Relaxed structures from a DFT study of one CH4 molecule in organosilicate glass (SiCOH) with one methyl group to each Si (modelled as Si22C22O33H66)

They can include metastable forms, forms that only their symmetry keeps from distorting, and reference structures, such as a clean host or a free molecule. Many lattices were held, and may come from another functional. Learned potentials proposed many of the starting structures, and made any amorphous part.

A cell of the film (22 C, 66 H, 33 O and 22 Si atoms), relaxed in r2SCAN+rVV10:
143
Lattice="11.7805 -0.0868 0.4694 -0.0951 12.0112 -0.5051 0.4679 -0.5009 11.1745" pbc="T T T"
O 1.085 5.548 -0.005
O 0.852 10.736 0.284
C 10.465 0.205 0.541
H 10.913 1.203 0.549
Si 2.551 5.666 0.705
H 7.917 9.308 0.736
Si 2.438 10.803 0.661
H 5.484 8.904 0.889
H 2.794 1.226 0.955
H 10.225 3.579 1.138
O 2.79 7.222 1.083
C 8.804 8.777 1.096
H 7.253 11.682 1.092
O 7.206 2.71 1.216
H 9.307 5.085 1.239
H 10.108 -0.011 1.554
H 8.459 7.89 1.637
C 3.105 0.464 1.675
H 4.199 0.459 1.674
H 5.651 7.341 1.695
C 9.605 4.193 1.801
C 5.26 8.359 1.813
H 9.318 9.433 1.8
O 2.722 9.742 1.859
H 2.54 3.545 1.987
H 0.766 1.503 2.098
Si 3.435 8.297 2.135
C 6.779 11.848 2.065
C 2.699 4.605 2.206
H 6.071 0.562 2.415
Si 8.125 3.285 2.44
H 6.338 10.909 2.409
H 10.243 4.529 2.625
H 3.72 4.7 2.597
H 5.812 8.832 2.631
H 2.767 0.758 2.672
C 0.14 2.041 2.811
H 0.421 3.098 2.794
H 10.883 1.881 2.951
H 2.007 4.897 3.001
H 6.766 5.274 2.958
H 11.281 9.042 3.107
O 8.612 1.975 3.3
O 9.242 11.518 3.441
C 7.064 4.37 3.503
Si 8.072 0.52 3.78
H 6.155 3.843 3.811
C 3.06 7.809 3.879
H 9.79 8.459 3.874
H 1.982 7.698 4.037
C 10.681 9.076 4.024
H 3.54 6.861 4.138
H 3.403 11.219 4.168
H 7.586 4.677 4.416
H 4.65 0.54 4.511
Si 0.249 1.362 4.508
Si 10.278 10.812 4.489
O 11.655 11.675 4.508
H 3.426 8.566 4.583
H 11.267 8.621 4.829
H 7.488 8.878 4.893
H 0.514 4.986 5.031
H 4.071 4.872 5.097
C 4.048 -0.024 5.23
O 7.344 0.694 5.228
O 1.714 1.611 5.154
H 1.379 9.878 5.369
H 6.61 10.339 5.367
H 4.637 11.49 5.42
C 7.13 9.457 5.753
O 10.885 1.998 5.871
C 1.015 5.01 6.007
H 5.439 5.582 5.974
H 1.673 5.884 6.018
O 9.59 10.883 5.973
Si 2.875 1.058 6.149
H 1.629 4.108 6.09
C 4.497 5.036 6.091
O 6.158 2.793 6.304
H 6.405 8.838 6.289
H 7.69 6.552 6.363
C 1.13 9.626 6.405
Si 7.164 1.561 6.573
H 1.399 8.58 6.572
H 3.805 5.666 6.657
O 3.582 2.389 6.754
Si 8.553 9.958 6.824
Si 4.804 3.436 6.943
H 11.824 9.623 6.988
O 8.569 2.12 7.104
Si 10.166 2.327 7.284
H 8.245 5.143 7.276
O 9.386 8.669 7.331
O 2.201 0.239 7.382
C 7.963 6.196 7.363
O 10.364 3.913 7.572
Si 1.972 10.779 7.565
O 6.489 0.618 7.711
O 10.805 6.504 7.653
Si 11.51 5.039 7.783
H 5.158 7.865 7.834
O 3.47 10.24 7.932
H 7.078 6.261 8.001
Si 9.373 7.196 8.014
O 8.061 10.804 8.13
H 10.694 0.257 8.489
O 5.011 3.684 8.535
H 1.469 7.721 8.483
C 10.825 1.328 8.671
H 11.893 1.513 8.826
H 2.842 6.644 8.822
C 5.362 8.266 8.832
H 6.447 8.362 8.948
O 1.131 10.977 8.937
H 7.755 3.804 8.973
Si 6.991 -0.155 9.052
Si 4.53 9.891 9.116
H 2.177 2.79 9.222
O 5.635 11.088 9.186
O 12.103 4.844 9.293
C 1.982 7.158 9.268
H 3.076 1.304 9.549
H 10.299 1.577 9.597
O 9.301 7.386 9.628
H 5.018 7.522 9.559
C 2.883 2.317 9.912
Si 4.434 3.306 10.011
C 8.033 3.745 10.027
Si 0.824 5.935 10.014
H 2.361 7.869 10.006
O 7.591 0.892 10.124
H 9.125 3.696 10.084
O 11.251 9.062 10.332
H 7.716 4.682 10.503
O 3.769 9.841 10.539
Si 12.051 10.431 10.704
Si 7.214 2.315 10.845
O 5.592 2.482 10.805
O 4.157 4.714 10.794
Si 10.317 7.823 10.83
H 2.38 2.249 10.883
H 10.072 -0.281 11.04
O 11.308 6.57 11.159

A cell of the film with one added CH4 (23 C, 70 H, 33 O and 22 Si atoms), relaxed in r2SCAN+rVV10:
148
Lattice="11.7805 -0.0868 0.4694 -0.0951 12.0112 -0.5051 0.4679 -0.5009 11.1745" pbc="T T T"
O 10.806 7.168 0.138
O 1.025 5.591 0.169
O 0.887 10.682 0.272
C 10.547 0.243 0.597
H 11.025 1.227 0.591
H 7.84 9.411 0.643
Si 2.471 10.787 0.647
H 9.941 3.394 0.673
Si 2.533 5.681 0.795
H 2.685 1.208 0.879
H 9.275 5.002 0.974
H 5.527 8.829 0.99
O 2.811 7.236 1.147
C 8.709 8.896 1.065
H 7.187 11.686 1.075
O 7.027 2.731 1.175
H 4.179 0.551 1.521
C 9.543 4.054 1.453
H 10.218 0.038 1.621
C 3.089 0.484 1.593
H 8.338 8.025 1.617
H 9.185 9.576 1.773
H 5.644 7.305 1.875
C 5.273 8.335 1.934
O 2.768 9.771 1.881
H 0.835 1.71 2.127
H 2.585 3.561 2.074
H 10.36 4.263 2.147
C 6.742 11.845 2.063
Si 3.44 8.314 2.204
Si 8.089 3.283 2.295
C 2.744 4.622 2.289
H 6.008 0.535 2.438
H 6.338 10.898 2.427
H 2.793 0.779 2.603
H 3.781 4.727 2.634
H 5.815 8.837 2.741
C 0.172 2.17 2.861
H 0.393 3.24 2.906
H 6.905 5.365 2.942
H 10.922 1.973 2.982
H 11.27 9.182 2.961
H 2.084 4.908 3.114
O 8.595 1.986 3.165
C 7.156 4.416 3.43
O 9.229 11.582 3.432
Si 8.052 0.565 3.732
H 6.219 3.933 3.729
H 11.374 5.864 3.669
H 9.617 6.072 3.774
H 9.837 8.526 3.775
C 3.012 7.842 3.94
C 10.713 9.165 3.906
H 1.93 7.73 4.076
H 3.414 11.164 4.13
H 3.485 6.892 4.21
H 7.715 4.636 4.345
C 10.503 5.743 4.319
Si 10.287 10.867 4.447
H 4.676 0.468 4.463
Si 0.298 1.417 4.526
H 10.389 4.693 4.601
H 3.365 8.595 4.654
H 11.352 8.7 4.663
H 7.536 8.834 4.895
O 11.749 -0.269 4.983
H 4.033 4.808 5.038
C 4.08 -0.092 5.189
O 7.333 0.803 5.175
O 1.78 1.591 5.155
H 10.632 6.349 5.217
H 0.797 4.785 5.315
H 6.677 10.32 5.331
H 1.384 9.832 5.38
H 4.675 11.409 5.363
C 7.18 9.437 5.74
H 5.499 5.486 5.77
O 10.974 2.063 5.927
O 9.621 10.877 5.945
C 4.537 5.01 5.988
Si 2.945 1.009 6.13
C 1.153 4.913 6.342
H 7.82 6.519 6.316
H 6.439 8.841 6.281
O 6.261 2.871 6.424
H 1.777 5.811 6.368
C 1.067 9.648 6.411
Si 7.207 1.576 6.581
H 1.776 4.047 6.586
H 3.926 5.719 6.551
H 1.208 8.585 6.627
O 3.691 2.325 6.717
Si 8.601 9.946 6.811
Si 4.829 3.458 6.934
H 11.775 9.768 6.941
O 8.639 2.04 7.127
Si 10.22 2.31 7.338
H 8.291 5.139 7.313
C 8.025 6.198 7.344
O 9.445 8.667 7.333
O 2.28 0.202 7.378
Si 1.979 10.749 7.564
O 6.51 0.576 7.657
O 10.365 3.893 7.678
O 10.851 6.483 7.722
H 5.24 7.811 7.817
H 7.103 6.301 7.922
O 3.444 10.125 7.926
Si 11.509 5.007 7.955
Si 9.416 7.198 8.032
O 8.095 10.797 8.112
H 10.76 0.219 8.498
O 4.879 3.789 8.523
H 1.429 7.663 8.558
C 10.882 1.286 8.704
C 5.361 8.182 8.84
H 11.947 1.476 8.878
H 7.545 3.768 8.895
H 2.764 6.543 8.906
O 1.155 10.989 8.943
Si 6.985 -0.196 9.008
H 6.434 8.262 9.05
Si 4.532 9.812 9.095
O 5.633 11.011 9.099
H 2.022 2.94 9.216
H 2.87 1.405 9.444
C 1.936 7.108 9.352
O 11.956 4.84 9.518
H 4.95 7.424 9.515
H 10.341 1.514 9.627
O 9.318 7.39 9.646
C 2.727 2.404 9.861
C 7.865 3.716 9.938
Si 4.311 3.333 9.981
H 8.957 3.673 9.95
O 7.512 0.861 10.109
H 2.361 7.828 10.055
Si 0.753 5.958 10.178
O 11.229 9.104 10.332
H 7.561 4.655 10.418
O 3.81 9.796 10.54
O 5.45 2.422 10.707
Si 12.08 10.44 10.714
H 2.242 2.31 10.839
Si 7.075 2.288 10.788
O 4.081 4.708 10.836
Si 10.285 7.887 10.867
H 10.131 -0.216 11.127

A cell of the film with one added CH4 (23 C, 70 H, 33 O and 22 Si atoms), relaxed in r2SCAN+rVV10:
148
Lattice="11.7805 -0.0868 0.4694 -0.0951 12.0112 -0.5051 0.4679 -0.5009 11.1745" pbc="T T T"
O 1.069 5.659 0.101
C 6.235 6.662 0.126
O 0.802 11 0.23
H 7.297 6.836 0.292
H 5.678 7.579 0.307
H 10.714 1.346 0.421
C 10.334 0.32 0.458
Si 2.618 5.613 0.625
Si 2.362 10.801 0.645
H 7.884 9.424 0.664
H 5.869 5.882 0.797
O 3.105 7.113 1.012
H 7.335 11.771 1.036
C 8.808 8.996 1.067
H 3.294 1.098 1.176
O 7.315 2.737 1.24
H 10.324 3.662 1.248
H 9.389 5.156 1.345
H 10.008 0.12 1.484
H 8.53 8.153 1.707
O 2.401 9.566 1.696
H 9.282 9.755 1.693
H 2.647 3.421 1.774
C 3.219 0.281 1.901
C 9.678 4.257 1.901
H 0.779 1.385 1.972
H 5.428 8.994 1.991
C 2.817 4.464 2.055
H 4.24 0.006 2.181
Si 3.093 8.193 2.242
H 6.42 10.948 2.325
H 6.127 0.61 2.355
H 3.849 4.534 2.423
C 6.938 -0.107 2.509
Si 8.18 3.344 2.487
H 0.481 3.027 2.582
C 0.183 1.978 2.667
H 2.717 0.646 2.799
H 10.917 1.821 2.838
H 10.286 4.585 2.752
C 4.831 8.541 2.788
H 2.146 4.696 2.887
H 6.88 5.383 2.955
H 5.337 7.618 3.096
H 11.293 9.102 3.085
H 1.12 7.138 3.302
O 8.623 2.042 3.384
O 9.292 11.576 3.399
C 7.09 4.451 3.493
C 2.099 7.498 3.636
H 4.838 9.225 3.645
H 6.138 3.962 3.721
Si 8.1 0.552 3.765
H 9.774 8.547 3.811
C 10.68 9.133 3.993
H 2.634 6.657 4.09
H 3.466 11.158 4.267
Si 0.317 1.407 4.402
H 7.562 4.703 4.449
H 1.933 8.238 4.422
H 4.754 0.435 4.547
Si 10.294 10.865 4.473
H 11.237 8.643 4.797
H 7.527 8.956 4.814
O 11.759 -0.273 5.037
O 1.819 1.631 4.975
H 4.144 4.996 5.059
O 7.351 0.619 5.214
H 0.804 4.993 5.224
C 4.108 -0.051 5.282
H 1.275 9.973 5.375
H 6.542 10.28 5.437
H 4.649 11.509 5.544
C 7.156 9.424 5.734
O 11.03 2.166 5.753
H 5.581 5.595 5.907
O 9.57 10.923 5.942
C 4.617 5.096 6.041
Si 2.913 1.112 6.06
O 6.204 2.783 6.172
H 6.515 8.694 6.236
C 1.181 5.034 6.253
H 1.827 5.913 6.331
H 7.94 6.382 6.312
H 1.785 4.139 6.423
C 1.045 9.742 6.419
Si 7.228 1.581 6.503
O 3.621 2.454 6.638
H 1.327 8.704 6.618
H 3.985 5.738 6.661
Si 4.88 3.457 6.837
Si 8.563 9.969 6.798
O 8.656 2.192 6.898
H 11.741 9.726 7.011
Si 10.246 2.387 7.153
O 2.149 0.362 7.284
O 9.44 8.71 7.31
C 8.018 6.247 7.397
Si 1.9 10.934 7.526
O 10.431 3.947 7.561
H 8.176 5.183 7.584
O 6.6 0.728 7.735
O 10.853 6.541 7.655
H 5.056 8.016 7.703
H 7.064 6.538 7.844
Si 11.543 5.079 7.877
O 3.387 10.384 7.911
Si 9.433 7.25 8.021
H 10.981 0.253 8.097
O 8.042 10.791 8.111
O 5.129 3.641 8.429
C 10.843 1.269 8.477
H 1.453 7.775 8.533
C 5.24 8.346 8.73
H 2.78 6.622 8.809
H 11.798 1.605 8.893
H 8.159 3.582 8.922
H 6.323 8.406 8.886
O 1.055 11.189 8.883
Si 7.008 -0.139 9.049
Si 4.454 9.981 9.068
O 5.593 11.146 9.111
H 2.405 2.33 9.16
H 10.114 1.219 9.29
C 1.971 7.181 9.293
O 11.981 4.915 9.445
H 4.853 7.576 9.402
H 3.555 1.039 9.523
O 9.376 7.463 9.633
C 3.194 2.018 9.85
Si 4.561 3.249 9.902
H 9.49 3.248 10.033
C 8.433 3.525 9.977
H 2.423 7.868 10.012
Si 0.793 6.022 10.109
O 7.607 0.818 10.202
H 6.542 5.844 10.27
O 11.282 9.188 10.294
H 8.338 4.526 10.401
O 3.711 9.924 10.504
O 4.031 4.635 10.567
Si 11.994 10.612 10.647
H 2.738 1.898 10.838
O 5.798 2.668 10.779
Si 10.349 7.969 10.842
Si 7.382 2.307 10.854
H 9.931 -0.25 10.974
O 11.335 6.742 11.271

A cell of the film with one added CH4 (23 C, 70 H, 33 O and 22 Si atoms), relaxed in r2SCAN+rVV10:
148
Lattice="11.7805 -0.0868 0.4694 -0.0951 12.0112 -0.5051 0.4679 -0.5009 11.1745" pbc="T T T"
O 1.047 5.555 0.019
O 0.891 10.703 0.253
C 10.513 0.192 0.52
H 10.946 1.196 0.543
H 5.459 8.843 0.644
H 8.14 9.724 0.593
Si 2.484 10.774 0.601
Si 2.509 5.659 0.742
H 2.764 1.189 0.819
C 8.849 8.991 0.993
O 2.752 7.213 1.123
H 7.149 11.707 1.13
O 7.213 2.614 1.205
H 10.114 3.743 1.409
H 9.07 5.163 1.42
H 8.263 8.172 1.416
H 10.155 -0.044 1.528
C 3.14 0.459 1.539
H 4.232 0.495 1.482
H 5.66 7.294 1.47
C 5.299 8.322 1.594
H 9.412 9.471 1.793
O 2.791 9.754 1.829
H 2.467 3.541 2.028
C 9.392 4.303 2.015
H 0.815 1.579 2.114
Si 3.509 8.303 2.079
C 6.719 11.829 2.129
C 2.631 4.6 2.246
H 5.927 8.799 2.352
H 5.996 0.538 2.543
H 2.837 0.766 2.544
Si 7.98 3.214 2.512
H 6.295 10.876 2.454
H 3.647 4.689 2.65
C 0.12 2.065 2.801
H 0.311 3.142 2.789
H 10.884 1.82 2.907
H 9.929 4.686 2.89
H 6.194 4.839 2.958
H 1.932 4.901 3.033
H 8.04 6.483 3.019
H 11.477 9.194 3.045
O 8.598 1.929 3.322
O 9.223 11.473 3.442
C 6.656 4.02 3.521
H 5.875 3.28 3.732
H 7.921 8.124 3.692
H 10.022 8.433 3.719
Si 8.053 0.479 3.816
C 7.796 7.064 3.907
C 3.285 7.868 3.864
C 10.842 9.118 3.936
H 3.796 6.931 4.111
H 2.225 7.747 4.111
H 3.405 11.329 4.059
H 6.76 6.875 4.191
H 4.574 0.709 4.385
Si 0.219 1.406 4.507
H 7.006 4.411 4.478
H 3.696 8.649 4.514
Si 10.302 10.795 4.468
O 11.636 11.72 4.526
H 8.463 6.774 4.722
H 11.44 8.674 4.737
H 7.06 9.854 4.78
C 4.04 0.097 5.117
H 4.126 4.873 5.092
H 0.524 4.989 5.075
O 1.674 1.675 5.173
H 4.692 11.625 5.248
O 7.347 0.67 5.273
H 1.44 9.847 5.37
O 10.837 2.041 5.846
C 6.942 9.617 5.841
H 6.64 8.57 5.917
O 9.59 10.794 5.941
H 5.455 5.603 6.012
Si 2.872 1.109 6.115
C 1 5.019 6.063
C 4.519 5.046 6.098
H 1.642 5.905 6.092
H 1.628 4.129 6.159
H 6.115 10.231 6.209
O 6.163 2.774 6.377
C 1.156 9.634 6.406
Si 7.158 1.529 6.62
H 3.802 5.668 6.641
H 1.376 8.583 6.608
H 7.29 6.606 6.738
O 3.572 2.425 6.757
Si 8.499 9.946 6.801
Si 4.806 3.453 6.971
H 11.852 9.682 6.959
H 8.196 5.138 7.131
O 8.564 2.073 7.163
O 9.239 8.577 7.229
O 2.251 0.236 7.335
Si 10.161 2.312 7.292
C 7.864 6.105 7.521
Si 2.029 10.79 7.539
O 10.336 3.893 7.607
O 10.732 6.48 7.638
O 6.477 0.571 7.742
H 5.238 7.893 7.694
Si 11.466 5.034 7.811
O 3.53 10.244 7.884
Si 9.3 7.16 8.015
O 8.131 10.804 8.144
H 10.747 0.221 8.427
H 7.186 5.916 8.357
H 1.504 7.682 8.466
C 10.876 1.288 8.632
O 4.983 3.724 8.563
C 5.386 8.215 8.728
H 11.945 1.48 8.766
H 2.83 6.551 8.818
H 6.464 8.285 8.913
O 1.222 11.025 8.928
H 7.832 3.78 9.004
Si 7.022 -0.199 9.068
Si 4.568 9.834 9.069
H 2.178 2.814 9.22
O 5.692 11.007 9.205
O 12.034 4.86 9.333
C 1.997 7.112 9.259
H 4.994 7.428 9.38
H 3.06 1.316 9.529
H 10.37 1.511 9.576
O 9.305 7.449 9.614
C 2.873 2.323 9.91
Si 4.423 3.309 10.036
Si 0.798 5.95 10.034
H 2.412 7.82 9.979
O 7.598 0.864 10.128
C 8.071 3.709 10.067
H 9.16 3.644 10.16
O 11.331 9.081 10.216
H 7.752 4.645 10.542
O 3.787 9.751 10.482
Si 12.113 10.44 10.661
Si 7.218 2.28 10.847
O 5.598 2.479 10.799
Si 10.353 7.903 10.778
H 2.355 2.242 10.872
O 4.131 4.696 10.852
H 10.119 -0.296 11.019
O 11.303 6.634 11.168

A cell of the film with one added CH4 (23 C, 70 H, 33 O and 22 Si atoms), relaxed in r2SCAN+rVV10:
148
Lattice="11.7805 -0.0868 0.4694 -0.0951 12.0112 -0.5051 0.4679 -0.5009 11.1745" pbc="T T T"
O 1.098 5.585 -0.139
O 0.826 10.72 0.283
C 10.439 0.171 0.546
H 10.908 1.157 0.592
H 10.266 3.22 0.694
Si 2.468 5.687 0.731
Si 2.406 10.797 0.679
H 5.449 9.016 0.829
H 7.875 9.181 0.776
H 9.599 4.845 0.884
O 2.788 7.244 1.037
H 2.857 1.235 1.06
C 8.787 8.666 1.094
H 7.339 11.604 1.131
O 7.234 2.814 1.234
C 9.857 3.926 1.424
H 10.063 -0.066 1.548
H 5.659 7.409 1.533
H 8.485 7.758 1.626
C 5.258 8.412 1.723
C 3.097 0.424 1.752
H 4.189 0.355 1.79
H 9.308 9.319 1.796
O 2.682 9.727 1.869
H 0.822 1.469 2.135
H 10.662 4.19 2.116
Si 3.446 8.301 2.096
H 2.208 3.693 2.161
H 6.15 0.594 2.309
H 4.678 2.692 2.3
Si 8.361 3.305 2.319
C 2.232 4.775 2.305
H 6.33 10.975 2.453
C 6.916 -0.142 2.564
H 5.826 8.844 2.553
H 2.75 0.692 2.752
C 0.139 1.946 2.838
H 0.32 3.022 2.827
H 1.287 5.084 2.763
H 7.191 5.425 2.875
H 10.898 1.694 2.965
H 3.029 4.992 3.018
O 8.689 1.992 3.247
H 11.194 9.022 3.164
C 4.766 2.964 3.351
H 5.03 4.019 3.42
C 7.747 4.661 3.433
O 9.234 11.558 3.502
Si 8.089 0.579 3.779
H 5.553 2.377 3.826
H 3.818 2.787 3.862
H 8.615 5.153 3.892
C 3.15 7.799 3.853
H 9.688 8.48 3.932
H 2.09 7.6 4.043
H 3.72 6.905 4.126
C 10.596 9.071 4.082
H 7.112 4.293 4.244
H 3.375 11.117 4.261
Si 0.279 1.308 4.543
H 3.466 8.603 4.529
Si 10.249 10.819 4.545
H 4.687 0.376 4.595
O 11.659 11.627 4.572
H 0.373 5.014 4.884
H 11.172 8.598 4.884
H 7.432 8.933 4.912
O 7.313 0.831 5.196
O 1.76 1.558 5.156
C 4.047 -0.139 5.315
H 3.979 4.918 5.282
H 1.318 9.907 5.361
H 6.605 10.428 5.373
H 4.592 11.36 5.534
C 0.933 5.037 5.826
H 1.604 5.901 5.793
C 7.089 9.529 5.767
O 10.942 1.978 5.91
H 1.541 4.128 5.875
O 9.561 10.924 6.027
Si 2.893 1.002 6.186
H 5.323 5.634 6.192
C 4.404 5.045 6.28
H 7.682 6.514 6.3
H 6.335 8.94 6.297
C 1.16 9.575 6.392
O 6.182 2.871 6.451
H 1.553 8.559 6.481
Si 7.178 1.608 6.604
O 3.612 2.322 6.792
Si 8.52 9.979 6.85
H 3.689 5.616 6.879
H 11.86 9.446 7.038
O 8.607 2.114 7.114
Si 4.771 3.421 7.062
Si 10.198 2.333 7.304
H 8.212 5.125 7.255
C 7.939 6.182 7.312
O 9.347 8.666 7.294
O 2.167 0.215 7.41
O 10.372 3.929 7.553
O 10.78 6.522 7.609
Si 1.956 10.745 7.573
O 6.534 0.614 7.719
Si 11.514 5.068 7.68
H 7.047 6.271 7.938
H 5.196 7.894 7.871
Si 9.337 7.19 7.969
O 3.46 10.233 7.954
O 8.047 10.782 8.189
H 1.431 7.839 8.449
H 10.712 0.291 8.55
C 10.84 1.365 8.72
O 4.911 3.628 8.666
O 0.432 4.972 8.672
H 2.843 6.817 8.791
H 11.905 1.552 8.89
H 7.569 3.774 8.932
C 5.378 8.293 8.873
O 1.09 10.925 8.93
H 6.461 8.393 9.013
Si 6.996 -0.146 9.083
Si 4.525 9.912 9.141
C 1.949 7.275 9.229
O 5.612 11.126 9.197
H 2.127 2.733 9.35
H 10.295 1.626 9.632
O 9.246 7.386 9.582
H 5.022 7.548 9.592
H 3 1.23 9.674
Si 0.834 5.974 9.896
C 2.818 2.243 10.045
H 9.001 3.74 9.964
C 7.906 3.751 9.97
H 2.274 7.973 10.003
Si 4.38 3.213 10.149
O 7.608 0.89 10.164
O 11.206 9.033 10.344
H 7.585 4.689 10.441
O 3.757 9.864 10.56
Si 12.017 10.396 10.705
Si 10.273 7.776 10.79
Si 7.194 2.313 10.872
O 5.563 2.368 10.881
H 10.057 -0.281 11.033
H 2.303 2.175 11.009
O 4.157 4.585 11.005
O 11.266 6.509 11.038

A cell of the film with one added CH4 (23 C, 70 H, 33 O and 22 Si atoms), relaxed in r2SCAN+rVV10:
148
Lattice="11.7805 -0.0868 0.4694 -0.0951 12.0112 -0.5051 0.4679 -0.5009 11.1745" pbc="T T T"
O 10.959 7.224 0.217
O 1.183 5.657 0.257
O 1.049 10.736 0.352
C 10.708 0.298 0.686
H 11.182 1.284 0.683
H 8.004 9.473 0.736
Si 2.633 10.846 0.725
H 10.101 3.442 0.76
Si 2.69 5.746 0.885
H 2.848 1.27 0.958
H 9.433 5.051 1.055
H 5.69 8.92 1.074
O 2.974 7.301 1.227
C 8.88 8.97 1.157
H 7.348 11.742 1.167
O 7.184 2.783 1.263
C 9.702 4.105 1.537
H 4.338 0.61 1.605
H 10.383 0.088 1.711
C 3.248 0.544 1.672
H 8.52 8.106 1.726
H 5.817 7.379 1.929
H 9.359 9.663 1.85
C 5.439 8.405 2.008
O 2.933 9.834 1.961
H 0.971 1.761 2.208
H 2.739 3.63 2.171
H 10.517 4.318 2.231
Si 3.606 8.379 2.282
Si 8.248 3.335 2.381
C 2.894 4.692 2.384
H 6.167 0.589 2.527
H 6.498 10.951 2.515
C 6.996 -0.112 2.659
H 2.948 0.837 2.682
H 3.929 4.8 2.734
H 5.977 8.895 2.826
C 0.323 2.232 2.949
H 0.563 3.298 2.991
H 7.079 5.423 3.028
H 11.443 9.238 3.049
H 11.069 2.051 3.081
O 8.758 2.037 3.247
H 2.23 4.979 3.204
C 7.314 4.468 3.514
O 9.386 11.634 3.524
Si 8.211 0.62 3.821
H 6.368 3.993 3.8
H 11.544 5.91 3.805
H 9.784 6.108 3.818
H 10.004 8.582 3.852
C 3.183 7.905 4.02
C 10.88 9.219 3.99
H 2.102 7.784 4.156
H 3.57 11.225 4.223
H 3.665 6.96 4.291
H 7.865 4.678 4.436
C 10.642 5.785 4.409
Si 10.452 10.921 4.533
H 4.844 0.52 4.563
Si 0.458 1.475 4.611
H 10.52 4.735 4.686
H 3.53 8.662 4.732
H 11.513 8.751 4.75
H 7.697 8.909 4.977
O 11.913 -0.212 5.061
H 4.178 4.866 5.136
O 1.944 1.653 5.232
C 4.238 -0.035 5.285
O 7.491 0.868 5.262
H 10.723 6.394 5.311
H 0.957 4.848 5.4
H 6.841 10.392 5.429
H 1.547 9.894 5.46
H 4.823 11.462 5.466
H 5.654 5.54 5.85
C 7.344 9.505 5.829
O 11.139 2.111 6.026
O 9.793 10.93 6.033
C 4.692 5.07 6.079
Si 3.1 1.073 6.216
C 1.311 4.981 6.427
H 7.953 6.585 6.422
H 6.605 8.905 6.369
O 6.416 2.93 6.523
H 1.928 5.884 6.452
C 1.231 9.706 6.491
H 4.09 5.785 6.645
Si 7.365 1.635 6.671
H 1.941 4.121 6.673
H 1.381 8.644 6.706
O 3.845 2.387 6.808
Si 8.768 10.004 6.899
Si 4.983 3.519 7.027
H 11.937 9.818 7.021
O 8.798 2.101 7.214
Si 10.379 2.365 7.432
H 8.457 5.196 7.391
C 8.178 6.252 7.441
O 9.604 8.719 7.418
O 2.423 0.269 7.46
Si 2.134 10.815 7.644
O 6.674 0.63 7.745
O 10.528 3.948 7.766
O 11.004 6.539 7.821
H 5.368 7.863 7.88
Si 11.668 5.064 8.044
H 7.264 6.334 8.036
O 3.604 10.201 8.004
Si 9.569 7.254 8.126
O 8.269 10.857 8.2
H 10.912 0.277 8.598
O 5.031 3.851 8.616
H 1.578 7.722 8.638
C 11.029 1.344 8.806
C 5.5 8.23 8.903
H 12.09 1.537 8.994
H 7.705 3.813 8.98
H 2.921 6.612 8.99
O 1.312 11.048 9.025
Si 7.151 -0.144 9.094
H 6.574 8.301 9.106
Si 4.688 9.867 9.169
O 5.803 11.052 9.178
H 2.179 2.997 9.306
C 2.089 7.172 9.434
H 3.023 1.461 9.545
O 12.123 4.894 9.605
H 5.088 7.474 9.579
H 10.474 1.569 9.722
O 9.465 7.457 9.738
C 2.881 2.464 9.956
H 9.117 3.719 10.035
C 8.024 3.765 10.023
Si 4.467 3.391 10.074
H 2.508 7.898 10.135
O 7.669 0.912 10.2
Si 0.911 6.019 10.261
Si 0.459 10.584 10.327
O 11.388 9.163 10.412
H 7.724 4.708 10.499
O 3.97 9.854 10.617
O 5.607 2.477 10.795
Si 7.232 2.341 10.876
H 2.395 2.377 10.934
O 4.24 4.763 10.933
Si 10.443 7.95 10.953
H 10.29 -0.162 11.219
